Relaxed point defects in GeCuPS (Pca21)

Each is one defect in a periodic cell, named by the atoms that it adds and removes. Nearby atoms may have rearranged, and its site needn't be the most stable one. Unless it was free, the lattice is the bulk crystal's, which may come from another functional.

One interstitial Ge atom (Cu16Ge17P16S16, charge +2), relaxed in r2SCAN:
65
Lattice="-6.4751 -7.4854 6.182 6.4751 -7.4854 6.182 -6.4751 7.4854 6.182" pbc="T T T"
S 0.498 -2.841 2.373
Ge -0.492 -0.968 3.011
P 2.736 -6.467 5.38
S -0.447 -4.651 5.443
S -3.722 -2.806 5.407
P -0.514 -1.044 5.37
P -3.753 1.045 5.369
Ge -6.032 -6.598 6.064
Ge 0.523 -6.542 6.107
Ge -2.717 -0.903 6.109
Ge -5.976 0.995 6.096
Cu -2.553 -4.819 6.177
Cu -6.005 -2.676 6.165
Cu 3.791 -4.732 6.275
Cu 0.591 -2.743 6.274
Cu -2.652 2.745 6.279
Cu -5.881 4.736 6.282
Ge -4.653 -4.305 7.342
P -5.943 -6.437 8.431
S 0.48 -10.323 8.539
P -2.711 -8.578 8.453
P 3.761 -8.532 8.462
P 0.542 -6.461 8.457
S 3.732 -4.664 8.543
S 0.533 -2.81 8.535
P -2.738 -1.051 8.455
P -5.948 1.097 8.453
S -2.574 -4.742 8.626
S -6.093 -2.723 8.574
S -2.747 2.812 8.55
Ge -0.493 -8.433 9.167
Ge -3.723 -6.642 9.235
Ge 2.76 -6.55 9.189
Ge -0.507 -0.963 9.181
Ge -7.046 -0.779 9.233
Ge -3.74 0.945 9.204
Cu 2.633 -10.274 9.281
Cu -3.842 -2.81 9.347
Cu -3.822 -10.27 9.363
Cu -7.072 -4.749 9.37
Cu -0.386 -4.698 9.427
Cu -7.066 2.777 9.362
P -0.568 -8.424 11.52
P -0.541 -1.084 11.538
P -10.266 0.965 11.513
S -0.545 -12.164 11.611
S -3.742 -10.331 11.632
P -3.76 -6.455 11.58
S -6.984 -4.65 11.634
S -10.217 -2.864 11.639
S -3.761 -2.858 11.627
P -6.997 -1.022 11.568
S -0.504 -4.616 11.662
Ge -2.772 -8.451 12.284
Ge -5.997 -6.53 12.271
Ge -9.223 -0.997 12.277
Ge -2.757 -0.981 12.276
Cu -5.91 -2.756 12.447
Cu -2.661 -4.735 12.458
P -2.747 -8.518 14.645
P -5.998 -6.453 14.631
S -2.738 -4.672 14.731
Ge -3.774 -6.538 15.331
Cu -7.072 -4.729 15.527
Cu -3.796 -10.251 15.553

One interstitial Ge atom (Cu16Ge17P16S16, charge +1, atomic moments summing to 0.6 μB), loosely relaxed in r2SCAN:
65
Lattice="-6.4751 -7.4854 6.182 6.4751 -7.4854 6.182 -6.4751 7.4854 6.182" pbc="T T T"
S 0.499 -2.846 2.379
Ge -0.486 -0.963 3.011
P 2.722 -6.472 5.381
S -0.43 -4.645 5.437
S -3.726 -2.852 5.433
P -0.533 -1.038 5.37
P -3.756 1.083 5.352
Ge -6.015 -6.586 6.072
Ge 0.508 -6.547 6.113
Ge -2.749 -0.895 6.098
Ge -5.971 1.004 6.093
Cu -2.52 -4.856 6.197
Cu -6.028 -2.695 6.16
Cu 3.767 -4.734 6.274
Cu 0.589 -2.729 6.268
Cu -2.64 2.745 6.282
Cu -5.884 4.738 6.285
Ge -4.63 -4.315 7.313
P -2.709 -8.581 8.45
P -5.934 -6.427 8.438
S 0.487 -10.317 8.549
P 3.758 -8.538 8.472
P 0.553 -6.455 8.46
S 3.74 -4.658 8.54
S 0.534 -2.802 8.528
P -2.733 -1.042 8.452
P -5.945 1.088 8.452
S -2.75 2.816 8.548
S -2.545 -4.759 8.622
S -6.061 -2.729 8.569
Ge -0.495 -8.425 9.168
Ge -3.711 -6.64 9.236
Ge 2.765 -6.542 9.192
Ge -0.514 -0.959 9.184
Ge -7.056 -0.799 9.23
Ge -3.742 0.943 9.203
Cu 2.639 -10.288 9.303
Cu -3.814 -2.81 9.331
Cu -3.823 -10.265 9.361
Cu -7.065 -4.738 9.37
Cu -0.366 -4.692 9.426
Cu -7.059 2.766 9.359
P -0.563 -8.423 11.521
P -0.533 -1.072 11.544
P -10.25 0.961 11.519
S -0.574 -12.172 11.612
S -3.744 -10.321 11.632
P -3.766 -6.447 11.574
S -6.978 -4.641 11.634
S -10.228 -2.909 11.631
S -3.759 -2.855 11.621
P -7.002 -1.018 11.575
S -0.515 -4.612 11.664
Ge -2.774 -8.435 12.288
Ge -6.011 -6.535 12.267
Ge -9.234 -1.029 12.263
Ge -2.754 -0.98 12.282
Cu -2.669 -4.734 12.46
Cu -5.905 -2.75 12.454
P -2.772 -8.495 14.645
P -6.02 -6.444 14.623
S -2.737 -4.681 14.733
Ge -3.804 -6.534 15.34
Cu -3.799 -10.249 15.545
Cu -7.078 -4.717 15.525

P in place of one S atom (Cu16Ge16P17S15, charge -1), relaxed in r2SCAN:
64
Lattice="-6.4751 -7.4854 6.182 6.4751 -7.4854 6.182 -6.4751 7.4854 6.182" pbc="T T T"
S 0.489 -2.831 2.371
Ge -0.498 -0.946 3.004
P -3.76 -6.446 5.366
P 2.718 -6.449 5.366
S -3.727 -2.837 5.43
P -0.511 -1.024 5.373
P -3.75 1.028 5.374
S -0.495 -4.641 5.457
Ge -5.982 -6.52 6.096
Ge 0.488 -6.536 6.089
Ge -2.739 -0.965 6.096
Ge -5.972 0.947 6.11
Cu -2.66 -4.734 6.273
Cu 3.822 -4.738 6.276
Cu -5.891 -2.74 6.289
Cu 0.585 -2.741 6.276
Cu -2.654 2.748 6.274
Cu -5.893 4.74 6.277
P -2.737 -8.513 8.455
P 3.754 -8.504 8.452
P 0.515 -6.45 8.454
P -5.976 -6.444 8.465
P -5.923 -2.909 8.515
P -2.718 -1.046 8.462
P -5.98 1.023 8.465
S 0.478 -10.294 8.554
S -2.721 -4.662 8.552
S 3.735 -4.653 8.558
S 0.491 -2.815 8.554
S -2.755 2.825 8.554
Ge -6.929 -1.041 9.148
Ge -0.521 -8.41 9.195
Ge -3.745 -6.525 9.181
Ge 2.732 -6.526 9.188
Ge -0.498 -0.924 9.179
Ge -3.759 0.938 9.179
Cu 2.654 -10.22 9.341
Cu -7.044 -4.687 9.34
Cu -3.821 -10.233 9.364
Cu -0.568 -4.732 9.366
Cu -3.844 -2.742 9.357
Cu -7.055 2.75 9.366
P -3.747 -6.451 11.548
P -6.993 -1.022 11.538
P -0.51 -1.028 11.549
S -0.503 -12.136 11.618
S -3.732 -10.316 11.64
P -0.511 -8.527 11.553
S -0.49 -4.654 11.641
S -6.971 -4.648 11.63
S -10.208 -2.83 11.642
S -3.725 -2.83 11.642
Ge -2.735 -8.437 12.295
Ge -5.973 -6.518 12.277
Ge -9.203 -0.945 12.269
Ge -2.735 -0.949 12.27
Cu -2.652 -4.734 12.454
Cu -5.901 -2.741 12.453
P -2.721 -8.5 14.649
P -5.948 -6.426 14.638
S -2.74 -4.639 14.73
Ge -3.731 -6.525 15.363
Cu -3.815 -10.228 15.544
Cu -7.065 -4.725 15.532

P in place of one Cu atom (Cu15Ge16P17S16, charge +2), loosely relaxed in r2SCAN:
64
Lattice="-6.4751 -7.4854 6.182 6.4751 -7.4854 6.182 -6.4751 7.4854 6.182" pbc="T T T"
S 0.49 -2.826 2.38
Ge -0.502 -0.94 2.999
P 2.675 -6.457 5.389
P -3.783 -6.421 5.37
S -3.607 -2.699 5.436
P -0.466 -1.017 5.362
P -3.715 1.118 5.351
S -0.526 -4.653 5.467
Ge -5.999 -6.642 6.075
Ge 0.46 -6.546 6.105
Ge -2.633 -0.775 6.131
Ge -5.9 1.005 6.141
P -5.804 -2.893 6.222
Cu -2.593 2.819 6.243
Cu -2.684 -4.708 6.279
Cu 3.678 -4.718 6.329
Cu 0.569 -2.761 6.276
Cu -5.88 4.651 6.283
P 3.753 -8.5 8.446
P -5.942 -6.463 8.429
P -2.707 -8.524 8.467
P 0.513 -6.462 8.474
S -2.742 -4.643 8.546
S 0.495 -2.855 8.546
S -5.998 -2.738 8.459
P -2.71 -0.995 8.466
P -5.938 1.092 8.485
S -2.77 2.864 8.51
S 3.735 -4.623 8.569
Ge -0.458 -8.485 9.157
Ge -3.712 -6.538 9.181
Ge 2.747 -6.517 9.171
Ge -0.48 -0.975 9.198
Ge -7.03 -0.818 9.217
Ge -3.716 0.988 9.217
Cu -7.033 -4.733 9.31
Cu -3.813 -2.744 9.32
Cu -3.826 -10.224 9.358
Cu 2.652 -10.226 9.363
Cu -0.584 -4.743 9.364
Cu -7.065 2.777 9.383
S -0.763 -12.439 11.507
P -3.675 -6.461 11.545
S -3.753 -10.317 11.63
P -0.477 -8.492 11.593
S -6.924 -4.651 11.582
S -0.509 -4.685 11.635
S -10.219 -2.811 11.639
S -3.765 -2.827 11.6
P -7.007 -1.056 11.566
P -0.519 -1.142 11.556
Ge -5.911 -6.531 12.248
Ge -2.759 -8.475 12.324
Ge -2.749 -0.957 12.259
Ge -9.23 -0.936 12.278
Cu -2.671 -4.699 12.455
Cu -5.892 -2.763 12.461
P -5.955 -6.481 14.608
P -2.752 -8.506 14.672
S -2.739 -4.634 14.734
S -5.957 -2.891 14.741
Ge -3.751 -6.5 15.372
Cu -7.099 -4.779 15.458
Cu -3.837 -10.226 15.554

P in place of one Ge atom (Cu16Ge15P17S16, charge +1), relaxed in r2SCAN:
64
Lattice="-6.4751 -7.4854 6.182 6.4751 -7.4854 6.182 -6.4751 7.4854 6.182" pbc="T T T"
S 0.494 -2.839 2.365
Ge -0.502 -0.959 2.979
P -3.841 -6.457 5.394
P 2.721 -6.439 5.36
S -3.735 -2.825 5.45
P -0.502 -1.036 5.354
P -3.742 1.04 5.372
S -0.541 -4.659 5.466
P -5.96 -6.538 6.067
Ge 0.492 -6.526 6.096
Ge -2.728 -0.949 6.091
Ge -5.967 0.962 6.095
Cu -2.707 -4.75 6.269
Cu 3.856 -4.738 6.265
Cu 0.579 -2.761 6.275
Cu -5.884 -2.748 6.281
Cu -2.631 2.749 6.277
Cu -5.889 4.76 6.268
P -5.963 -6.451 8.348
P -2.73 -8.518 8.462
P 3.745 -8.519 8.457
P 0.518 -6.457 8.461
S 3.726 -4.649 8.543
S -5.978 -2.811 8.549
P -2.715 -1.035 8.461
P -5.957 1.043 8.457
S 0.489 -10.328 8.559
S -2.738 -4.642 8.551
S 0.489 -2.823 8.562
S -2.732 2.836 8.56
Ge -0.502 -8.44 9.187
Ge -3.73 -6.522 9.162
Ge 2.742 -6.53 9.193
Ge -6.983 -0.933 9.186
Ge -0.483 -0.924 9.17
Ge -3.733 0.95 9.179
Cu -7.046 -4.743 9.289
Cu -3.824 -10.235 9.363
Cu 2.654 -10.233 9.362
Cu -0.58 -4.74 9.362
Cu -3.819 -2.746 9.365
Cu -7.058 2.749 9.367
P -0.515 -8.52 11.55
P -3.751 -6.451 11.537
S -3.721 -10.341 11.641
S -6.963 -4.653 11.573
S -0.499 -4.643 11.639
S -10.205 -2.851 11.634
S -3.713 -2.815 11.64
P -7.001 -1.027 11.552
P -0.46 -0.965 11.578
S -0.412 -12.254 11.665
Ge -5.974 -6.527 12.23
Ge -2.743 -8.443 12.267
Ge -9.227 -0.976 12.29
Ge -2.737 -0.927 12.285
Cu -5.897 -2.757 12.45
Cu -2.66 -4.735 12.46
P -2.733 -8.515 14.64
P -5.964 -6.439 14.593
S -2.749 -4.651 14.742
Ge -3.762 -6.524 15.347
Cu -3.822 -10.232 15.544
Cu -7.052 -4.742 15.548

Cu in place of one S atom (Cu17Ge16P16S15, charge +1), loosely relaxed in r2SCAN:
64
Lattice="-6.4751 -7.4854 6.182 6.4751 -7.4854 6.182 -6.4751 7.4854 6.182" pbc="T T T"
S 0.474 -2.807 2.381
Ge -0.532 -0.914 3.029
P -3.74 -6.454 5.36
P 2.703 -6.437 5.377
P -0.515 -1.019 5.394
P -3.775 1.059 5.376
S -0.479 -4.644 5.453
S -3.674 -2.84 5.482
Cu -5.846 -2.785 5.859
Ge -5.96 -6.519 6.088
Ge 0.48 -6.55 6.074
Ge -2.739 -0.91 6.101
Ge -5.991 0.993 6.115
Cu -2.61 -4.762 6.246
Cu 3.76 -4.71 6.285
Cu 0.58 -2.741 6.281
Cu -2.685 2.771 6.284
Cu -5.907 4.744 6.286
P -2.744 -8.518 8.436
P 0.477 -6.412 8.442
Cu -5.727 -3.177 8.371
P 3.722 -8.492 8.476
P -5.943 -6.387 8.457
S -2.806 -4.644 8.511
P -2.726 -0.975 8.464
P -6.004 0.991 8.476
S 0.481 -10.292 8.576
S 3.712 -4.623 8.556
S 0.482 -2.797 8.554
S -2.746 2.85 8.561
Ge -6.826 -1.188 9.078
Ge -0.527 -8.403 9.174
Ge -3.735 -6.552 9.219
Ge 2.699 -6.509 9.197
Ge -0.491 -0.914 9.215
Ge -3.78 0.995 9.196
Cu -0.625 -4.679 9.326
Cu -3.837 -10.225 9.353
Cu 2.644 -10.231 9.376
Cu -7.05 2.752 9.355
Cu -7.202 -4.904 9.476
Cu -3.506 -2.764 9.483
P -0.546 -8.457 11.539
P -6.99 -1.051 11.5
S -3.749 -10.303 11.632
P -3.75 -6.443 11.579
S -0.507 -4.623 11.62
S -10.233 -2.828 11.634
P -0.521 -1.017 11.579
S -0.548 -12.13 11.678
S -6.986 -4.627 11.676
S -3.752 -2.824 11.681
Ge -9.206 -0.962 12.248
Ge -2.756 -8.44 12.307
Ge -5.972 -6.519 12.296
Ge -2.752 -0.923 12.292
Cu -2.648 -4.729 12.464
Cu -5.919 -2.722 12.488
P -2.659 -8.528 14.651
P -5.935 -6.442 14.657
S -2.745 -4.634 14.738
Ge -3.688 -6.541 15.368
Cu -3.839 -10.193 15.537
Cu -7.06 -4.731 15.553

Cu in place of one S atom (Cu17Ge16P16S15, charge -1), loosely relaxed in r2SCAN:
64
Lattice="-6.4751 -7.4854 6.182 6.4751 -7.4854 6.182 -6.4751 7.4854 6.182" pbc="T T T"
Ge -0.234 -0.904 2.895
P -3.746 -6.433 5.34
P -0.572 -1.034 5.337
P 2.691 -6.461 5.393
P -3.791 1.015 5.383
S -0.471 -4.654 5.458
S -3.703 -2.849 5.496
Cu -5.887 -2.778 5.825
Ge 0.468 -6.563 6.085
Ge -5.969 -6.366 6.107
Ge -2.731 -0.935 6.136
Ge -5.995 0.965 6.143
Cu -2.605 -4.762 6.269
Cu 3.724 -4.703 6.274
Cu 0.532 -2.71 6.307
Cu -2.736 2.749 6.282
Cu -5.919 4.737 6.315
P -5.734 -5.573 8.267
P -2.843 -8.467 8.447
Cu -5.769 -3.313 8.374
P 3.843 -8.53 8.522
P 0.515 -6.455 8.451
P -2.739 -0.989 8.498
P -6.019 0.904 8.499
S 0.472 -10.252 8.561
S 3.62 -4.67 8.55
S -2.52 -4.619 8.551
S 0.517 -2.76 8.585
S -2.773 2.83 8.556
S -6.011 4.441 8.565
Ge -6.797 -1.287 9.064
Ge -0.591 -8.39 9.163
Ge 2.728 -6.623 9.204
Ge -3.755 -6.388 9.153
Ge -3.794 0.971 9.211
Cu -3.875 -10.232 9.342
Ge -0.495 -0.903 9.27
Cu 2.646 -10.222 9.382
Cu -0.428 -4.701 9.411
Cu -7.108 2.62 9.37
Cu -3.463 -2.809 9.491
Cu -7.365 -4.979 9.574
S -0.629 -12.091 11.53
P -0.576 -8.452 11.53
P -3.792 -6.434 11.542
P -7.014 -1.056 11.497
S -3.789 -10.293 11.632
S -10.246 -2.826 11.637
S -7.018 -4.653 11.74
S -0.507 -4.639 11.671
S -3.748 -2.817 11.686
P -0.492 -0.957 11.662
Ge -2.785 -8.426 12.287
Ge -6.012 -6.587 12.276
Ge -9.237 -0.948 12.254
Ge -2.741 -0.925 12.363
Cu -2.675 -4.741 12.465
Cu -5.925 -2.721 12.472
P -2.632 -8.543 14.631
P -5.921 -6.47 14.64
S -2.779 -4.649 14.738
Ge -3.68 -6.573 15.362
Cu -7.062 -4.733 15.431
Cu -3.81 -10.188 15.55

Cu in place of one S atom (Cu17Ge16P16S15, charge -3), relaxed in r2SCAN:
64
Lattice="-6.4751 -7.4854 6.182 6.4751 -7.4854 6.182 -6.4751 7.4854 6.182" pbc="T T T"
Ge -0.188 -1.032 2.843
P -0.599 -1.02 5.309
P -3.758 -6.444 5.355
P 2.651 -6.439 5.378
S -0.514 -4.622 5.442
P -3.774 1.035 5.355
S -3.816 -2.794 5.492
Ge 0.39 -6.569 6.098
Ge -5.966 -6.361 6.145
Ge -2.757 -0.933 6.135
Ge -5.995 1.024 6.113
Cu -2.666 -4.703 6.225
Cu 3.768 -4.7 6.222
Cu 0.511 -2.698 6.27
Cu -5.986 -2.581 6.261
Cu -2.753 2.774 6.279
Cu -5.934 4.779 6.314
P -5.814 -5.804 8.405
Cu -5.577 -3.607 8.397
P -6.024 0.767 8.442
P -2.833 -8.466 8.498
P 3.845 -8.52 8.514
P 0.504 -6.407 8.488
S 3.649 -4.663 8.525
S -2.599 -4.61 8.523
P -2.732 -0.993 8.496
S -5.965 4.296 8.544
S 0.45 -10.202 8.556
S 0.545 -2.741 8.559
Ge -6.615 -1.535 8.607
S -2.72 2.799 8.561
Ge -0.603 -8.327 9.196
Ge 2.737 -6.606 9.197
Ge -3.762 -6.417 9.204
Ge -3.809 0.957 9.195
Cu -3.858 -10.261 9.329
Ge -0.49 -0.898 9.262
Cu 2.639 -10.205 9.365
Cu -0.483 -4.635 9.372
Cu -7.102 2.487 9.358
Cu -3.449 -2.8 9.529
Cu -7.385 -4.925 9.639
P -7.061 -0.964 11.361
P -0.603 -8.4 11.533
S -0.542 -12.011 11.592
S -3.8 -10.296 11.619
P -3.824 -6.418 11.563
S -0.546 -4.584 11.646
S -10.251 -2.791 11.628
P -0.514 -0.93 11.644
S -3.771 -2.792 11.714
S -7.016 -4.616 11.791
Ge -2.812 -8.417 12.299
Ge -6.047 -6.575 12.308
Ge -9.169 -0.935 12.291
Ge -2.763 -0.888 12.363
Cu -2.699 -4.726 12.473
Cu -5.991 -2.602 12.451
P -2.497 -8.611 14.597
P -5.869 -6.462 14.681
S -2.775 -4.661 14.754
Ge -3.594 -6.633 15.385
Cu -3.771 -10.182 15.517
Cu -7.003 -4.709 15.492

Cu in place of one P atom (Cu17Ge16P15S16, charge -2), loosely relaxed in r2SCAN:
64
Lattice="-6.4751 -7.4854 6.182 6.4751 -7.4854 6.182 -6.4751 7.4854 6.182" pbc="T T T"
S 0.442 -2.811 2.388
Ge -0.517 -0.832 3.018
P -3.738 1.006 5.346
P 2.735 -6.489 5.367
P -3.802 -6.44 5.362
P -0.566 -1.11 5.389
S -0.468 -4.674 5.455
S -3.752 -2.856 5.455
Ge 0.515 -6.557 6.087
Ge -2.746 -0.982 6.115
Ge -5.962 0.965 6.077
Ge -6.056 -6.407 6.2
Cu 3.828 -4.73 6.181
Cu -5.929 -2.78 6.237
Cu -2.632 2.727 6.224
Cu -2.641 -4.751 6.277
Cu 0.591 -2.776 6.291
Cu -5.894 4.765 6.286
P 3.71 -8.632 8.47
P -2.792 -8.381 8.486
P 0.533 -6.48 8.453
Cu -5.993 -6.431 8.466
S 3.74 -4.755 8.467
S -5.96 -2.88 8.533
P -2.728 -1.022 8.466
P -5.948 1.023 8.454
S -2.789 2.858 8.505
S -2.558 -4.573 8.561
S 0.592 -2.815 8.565
Ge -0.561 -8.43 9.172
Ge 2.744 -6.647 9.164
Ge -3.845 -6.315 9.17
Ge -6.947 -0.968 9.188
Ge -0.492 -0.974 9.208
Ge -3.725 0.964 9.187
Cu -3.843 -10.171 9.321
Cu -3.783 -2.765 9.34
Cu -7.033 2.748 9.346
Cu 2.575 -10.318 9.357
Cu -0.448 -4.731 9.383
Cu -7.29 -4.454 9.496
S -0.542 -12.075 11.467
P -0.495 -8.51 11.544
P -0.48 -0.976 11.539
S -3.736 -10.303 11.612
P -3.687 -6.467 11.562
S -0.48 -4.635 11.649
S -3.731 -2.845 11.627
P -7.008 -1.044 11.556
S -6.912 -4.717 11.667
S -10.187 -2.833 11.654
Ge -2.713 -8.436 12.273
Ge -5.919 -6.646 12.25
Ge -2.694 -0.985 12.287
Ge -9.246 -0.909 12.301
Cu -5.888 -2.754 12.435
Cu -2.645 -4.729 12.469
P -2.679 -8.546 14.637
P -5.938 -6.503 14.609
S -2.738 -4.685 14.749
S -6.041 -2.829 14.696
Ge -3.717 -6.573 15.399
Cu -7.091 -4.776 15.397
Cu -3.711 -10.291 15.557

Cu in place of one P atom (Cu17Ge16P15S16, charge -4), loosely relaxed in r2SCAN:
64
Lattice="-6.4751 -7.4854 6.182 6.4751 -7.4854 6.182 -6.4751 7.4854 6.182" pbc="T T T"
S 0.464 -2.631 2.384
Ge -0.313 -0.468 2.867
P -0.569 -1.026 5.306
P -3.775 1.025 5.346
P -3.905 -6.473 5.426
S -3.715 -2.838 5.429
S -0.466 -4.672 5.455
Ge 0.463 -6.609 6.091
Ge -2.737 -0.946 6.095
Ge -5.983 1.013 6.138
Cu 3.742 -4.766 6.219
Cu -5.93 -2.897 6.164
Cu -2.685 2.757 6.225
Cu -2.587 -4.804 6.254
Cu 0.533 -2.716 6.261
Cu -5.934 4.761 6.287
Ge -6.199 -6.471 6.412
Cu -4.633 -5.056 7.557
S -5.84 -3.389 8.407
P -5.976 1.289 8.445
S 0.526 -10.31 8.547
P 3.836 -8.531 8.451
P 0.529 -6.507 8.455
S 3.677 -4.728 8.507
S 0.561 -2.783 8.535
P -2.794 -1.028 8.454
S -2.748 2.86 8.513
P -2.742 -8.503 8.561
S -2.526 -4.702 8.618
Ge -6.709 -1.012 9.098
Ge -3.793 1.004 9.15
Ge -0.525 -8.458 9.227
Ge -3.978 -6.591 9.223
Ge 2.725 -6.64 9.163
Ge -0.559 -0.965 9.209
Cu 2.698 -10.22 9.336
Cu -3.76 -2.827 9.325
Cu -3.849 -10.248 9.374
Cu -0.377 -4.72 9.377
Cu -7.101 2.986 9.361
Cu -7.282 -4.7 9.481
S -0.635 -12.162 11.494
P -7.096 -1.019 11.525
P -0.553 -1.017 11.524
P -3.8 0.975 11.53
P -0.488 -8.529 11.611
P -3.736 -6.502 11.605
S -0.518 -4.616 11.627
S -3.804 -2.859 11.624
S -3.767 -10.31 11.665
S -6.947 -4.728 11.679
S -10.222 -2.799 11.659
Ge -5.962 -6.637 12.326
Ge -2.75 -0.999 12.271
Ge -2.722 -8.455 12.361
Cu -5.972 -2.719 12.444
Ge -9.25 -0.896 12.379
Cu -2.688 -4.731 12.455
P -2.582 -8.506 14.696
P -5.966 -6.498 14.656
S -2.772 -4.679 14.743
Ge -3.719 -6.6 15.426
Cu -7.064 -4.745 15.426
Cu -3.732 -10.219 15.558

Cu in place of one Ge atom (Cu17Ge15P16S16, charge -3), loosely relaxed in r2SCAN:
64
Lattice="-6.4751 -7.4854 6.182 6.4751 -7.4854 6.182 -6.4751 7.4854 6.182" pbc="T T T"
S 0.487 -2.81 2.371
Ge -0.455 -0.87 2.999
P -3.76 1.023 5.347
P -3.844 -6.455 5.399
P 2.748 -6.459 5.377
S -0.473 -4.654 5.441
P -0.529 -1.033 5.368
S -3.743 -2.847 5.461
Cu -5.965 -6.545 6.106
Ge 0.521 -6.545 6.063
Ge -2.745 -0.966 6.089
Ge -5.986 0.959 6.075
Cu -2.641 -4.773 6.249
Cu 3.862 -4.739 6.24
Cu -5.942 -2.78 6.229
Cu 0.571 -2.743 6.272
Cu -2.68 2.747 6.256
Cu -5.91 4.751 6.266
P -2.728 -8.492 8.431
P 3.784 -8.517 8.434
P -5.959 -6.445 8.353
P 0.522 -6.45 8.436
P -5.956 1.025 8.448
S 0.497 -10.302 8.545
S -2.742 -4.679 8.545
S 3.747 -4.656 8.541
S -5.987 -2.843 8.529
S 0.49 -2.823 8.545
P -2.721 -1.032 8.454
S -2.756 2.83 8.531
Ge -0.515 -8.426 9.17
Ge -3.825 -6.537 9.188
Ge 2.752 -6.542 9.154
Ge -6.969 -0.966 9.181
Ge -3.731 0.95 9.193
Cu -3.815 -2.759 9.347
Ge -0.519 -0.962 9.283
Cu -7.05 2.753 9.344
Cu -3.812 -10.217 9.351
Cu 2.676 -10.224 9.356
Cu -7.024 -4.772 9.389
Cu -0.574 -4.74 9.355
P -0.506 -8.515 11.54
P -6.988 -1.045 11.54
S -0.512 -12.111 11.619
S -3.751 -10.301 11.635
P -3.745 -6.457 11.557
S -0.493 -4.638 11.635
S -10.205 -2.819 11.639
S -3.759 -2.847 11.632
P -0.468 -0.948 11.588
S -6.975 -4.665 11.67
Ge -2.656 -0.987 12.226
Ge -9.237 -0.878 12.227
Ge -2.731 -8.435 12.273
Ge -5.967 -6.553 12.314
Cu -2.659 -4.731 12.444
Cu -5.899 -2.746 12.459
P -2.72 -8.508 14.636
P -5.955 -6.474 14.666
S -2.744 -4.663 14.722
Cu -3.809 -10.237 15.539
Ge -3.722 -6.54 15.458
Cu -7.059 -4.739 15.556

Cu in place of one Ge atom (Cu17Ge15P16S16, charge -2, atomic moments summing to 0.8 μB), relaxed in r2SCAN:
64
Lattice="-6.4751 -7.4854 6.182 6.4751 -7.4854 6.182 -6.4751 7.4854 6.182" pbc="T T T"
S 0.491 -2.812 2.376
Ge -0.457 -0.876 3.003
P 2.761 -6.471 5.373
P -3.863 -6.436 5.4
S -0.482 -4.665 5.438
P -0.521 -1.042 5.37
P -3.755 1.029 5.351
S -3.742 -2.844 5.461
Cu -5.999 -6.537 6.103
Ge 0.525 -6.548 6.073
Ge -2.741 -0.962 6.092
Ge -5.986 0.965 6.076
Cu -2.64 -4.765 6.246
Cu 3.88 -4.732 6.246
Cu -5.93 -2.78 6.222
Cu -2.676 2.759 6.25
Cu 0.581 -2.763 6.257
Cu -5.907 4.741 6.268
P -2.734 -8.492 8.442
P 3.783 -8.526 8.44
P -5.959 -6.45 8.363
P 0.525 -6.447 8.44
P -5.955 1.029 8.448
S 0.496 -10.299 8.545
S -2.741 -4.675 8.546
S 3.757 -4.661 8.54
S -5.99 -2.838 8.529
S 0.498 -2.832 8.534
P -2.72 -1.035 8.456
S -2.748 2.832 8.528
Ge -0.514 -8.423 9.172
Ge -3.819 -6.531 9.192
Ge 2.756 -6.548 9.159
Ge -6.969 -0.959 9.187
Ge -3.729 0.949 9.189
Cu -3.821 -2.761 9.342
Ge -0.513 -0.973 9.272
Cu -7.053 2.757 9.34
Cu -3.815 -10.229 9.351
Cu 2.671 -10.232 9.357
Cu -7.02 -4.766 9.39
Cu -0.574 -4.737 9.355
P -0.507 -8.51 11.544
S -0.491 -12.101 11.604
S -3.731 -10.32 11.632
P -3.749 -6.458 11.56
S -0.497 -4.634 11.635
S -10.208 -2.816 11.633
S -3.771 -2.842 11.627
P -7.003 -1.034 11.552
P -0.463 -0.962 11.58
S -6.969 -4.663 11.67
Ge -2.653 -1.001 12.237
Ge -9.259 -0.878 12.244
Ge -2.734 -8.432 12.28
Ge -5.971 -6.553 12.312
Cu -2.665 -4.723 12.435
Cu -5.907 -2.743 12.457
P -2.722 -8.503 14.645
P -5.961 -6.475 14.666
S -2.742 -4.659 14.719
Ge -3.728 -6.529 15.449
Cu -3.805 -10.243 15.532
Cu -7.071 -4.736 15.553

Ge in place of one S atom (Cu16Ge17P16S15, charge -2), loosely relaxed in r2SCAN:
64
Lattice="-6.4751 -7.4854 6.182 6.4751 -7.4854 6.182 -6.4751 7.4854 6.182" pbc="T T T"
S 0.507 -2.816 2.363
Ge -0.501 -0.951 3.015
P 2.698 -6.473 5.359
P -3.771 -6.438 5.361
S -3.684 -2.859 5.378
P -0.523 -1.022 5.383
P -3.751 1.011 5.382
S -0.504 -4.618 5.46
Ge -5.984 -6.534 6.101
Ge 0.466 -6.528 6.104
Cu -5.855 -2.823 6.108
Ge -2.75 -0.983 6.115
Ge -5.972 0.938 6.139
Cu 3.797 -4.759 6.264
Cu -2.655 -4.743 6.279
Cu 0.586 -2.734 6.278
Cu -2.657 2.749 6.261
Cu -5.892 4.743 6.273
Ge -5.817 -2.988 8.444
P -2.743 -8.526 8.454
P 3.751 -8.463 8.461
P -5.983 -6.455 8.474
P 0.507 -6.448 8.467
S 3.762 -4.627 8.545
P -2.734 -1.095 8.476
P -6.007 1.07 8.484
S -2.783 2.806 8.546
S 0.455 -10.259 8.561
S -2.691 -4.697 8.56
S 0.498 -2.795 8.554
Ge -6.908 -1.044 9.114
Ge -0.551 -8.372 9.229
Ge -3.75 -6.548 9.189
Ge 2.722 -6.488 9.193
Ge -0.498 -0.889 9.163
Ge -3.787 0.908 9.176
Cu 2.654 -10.204 9.292
Cu -3.817 -10.242 9.367
Cu -7.088 -4.763 9.385
Cu -0.541 -4.713 9.381
Cu -7.058 2.814 9.379
Cu -3.717 -2.793 9.464
P -7.006 -0.994 11.501
P -0.511 -1.033 11.535
S -0.535 -12.174 11.587
S -3.731 -10.315 11.642
P -0.504 -8.555 11.592
P -3.743 -6.469 11.551
S -6.967 -4.629 11.627
S -10.212 -2.838 11.631
S -0.482 -4.658 11.651
S -3.724 -2.833 11.706
Ge -2.736 -8.441 12.335
Ge -5.975 -6.508 12.285
Ge -9.204 -0.947 12.263
Ge -2.726 -0.939 12.286
Cu -2.642 -4.753 12.45
Cu -5.933 -2.703 12.462
P -5.946 -6.37 14.637
P -2.734 -8.459 14.677
S -2.726 -4.624 14.716
Ge -3.756 -6.487 15.364
Cu -3.808 -10.219 15.533
Cu -7.106 -4.689 15.502
